Relaxed point defects in BaBe3O4 (P-62c)

Each is one defect in a periodic cell, named by the atoms that it adds and removes. Nearby atoms may have rearranged, and its site needn't be the most stable one. Unless it was free, the lattice is the bulk crystal's, which may come from another functional.

One Be vacancy (Ba14Be41O56, net moment 2 μB), relaxed in r2SCAN:
111
Lattice="-2.3252 4.0274 9.2215 6.9757 -4.0274 9.2215 18.6017 0 9.2215" pbc="T T T"
O 3.875 -1.345 4.611
O 1.549 -0.004 4.608
Be 4.646 -0.003 4.613
O 6.194 -0.004 4.615
Be 2.319 1.346 5.266
Ba 6.964 -1.374 6.927
O 2.317 1.343 6.92
O 6.972 1.332 6.92
Be 9.308 -2.647 8.54
Be 2.325 1.334 8.562
Be 6.98 1.346 8.562
O 6.105 -2.518 9.222
O 3.866 -1.334 9.202
O 8.531 -1.333 9.222
O 13.174 -1.342 9.227
Be 4.649 0.003 9.219
O 6.197 0.015 9.238
Be 9.305 0.007 9.222
O 10.851 0.003 9.221
Be 13.944 -0.001 9.222
O 15.492 -0.001 9.221
O 3.875 1.342 9.218
O 8.527 1.345 9.224
O 1.565 2.68 9.238
Be 7.005 -1.317 9.904
Be 11.624 -1.334 9.882
Be 0.006 2.65 9.903
Be 4.649 2.685 9.876
Ba 9.278 -2.708 11.519
Ba 13.933 -2.69 11.537
O 7.004 -1.311 11.54
O 11.612 -1.343 11.527
O 16.241 -1.336 11.538
Ba 2.336 1.327 11.533
Ba 11.628 1.342 11.533
Ba 6.98 1.361 11.533
O 0.008 2.65 11.538
O 4.646 2.684 11.526
Be 20.93 -1.355 13.182
Be 6.987 -1.33 13.187
Be 11.617 -1.344 13.179
Be 16.263 -1.34 13.182
Be 4.647 2.685 13.182
Be 9.305 2.694 13.172
Be 16.274 -4.025 13.831
O 10.848 -2.688 13.835
O 15.497 -2.687 13.836
O 20.152 -2.691 13.84
O 8.529 -1.336 13.845
O 13.173 -1.344 13.834
O 17.824 -1.338 13.828
Be 4.654 -0.001 13.832
O 6.202 0.009 13.839
Be 9.303 0.004 13.833
O 10.852 0.002 13.837
Be 13.951 -0.003 13.833
O 15.499 -0.001 13.836
Be 18.602 0.002 13.831
O 3.874 1.338 13.835
O 8.53 1.348 13.824
O 13.18 1.339 13.834
O 17.835 1.345 13.82
O 6.199 2.691 13.823
O 10.854 2.685 13.831
Be 13.947 -2.693 14.491
Be 18.6 -2.685 14.48
Be 2.315 1.335 14.48
Be 11.634 1.345 14.489
Be 16.288 1.335 14.476
Be 6.98 1.358 14.48
O 18.597 -2.684 16.136
O 23.219 -2.699 16.125
Ba 16.277 -1.356 16.13
Ba 6.957 -1.316 16.149
Ba 11.623 -1.342 16.133
Ba 20.912 -1.338 16.13
O 11.636 1.348 16.141
O 16.307 1.32 16.124
O 6.988 1.381 16.125
Ba 9.315 2.696 16.128
Ba 13.986 2.688 16.145
Be 18.6 -2.685 17.788
Be 23.219 -2.7 17.76
Be 11.621 1.346 17.784
Be 16.307 1.321 17.76
O 20.15 -2.687 18.44
O 13.175 -1.342 18.44
O 17.829 -1.343 18.442
O 6.394 0.002 18.443
Be 9.305 0 18.443
O 10.851 0 18.44
Be 13.948 -0.004 18.442
O 15.498 -0.013 18.424
Be 18.606 -0.006 18.444
O 20.153 -0.004 18.448
O 8.54 1.347 18.428
O 17.833 1.334 18.443
O 15.405 2.518 18.442
O 13.165 1.332 18.46
Be 20.922 -1.351 19.102
Be 16.286 -1.344 19.101
Be 13.916 2.696 19.124
Ba 23.288 -2.692 20.736
O 20.939 -1.359 20.745
O 16.285 -1.328 20.744
Ba 16.266 1.375 20.736
Be 20.935 -1.353 22.398
O 15.498 0.004 23.049
O 20.152 -0.006 23.04
O 22.486 -1.344 23.052
Be 18.604 -0.003 23.051
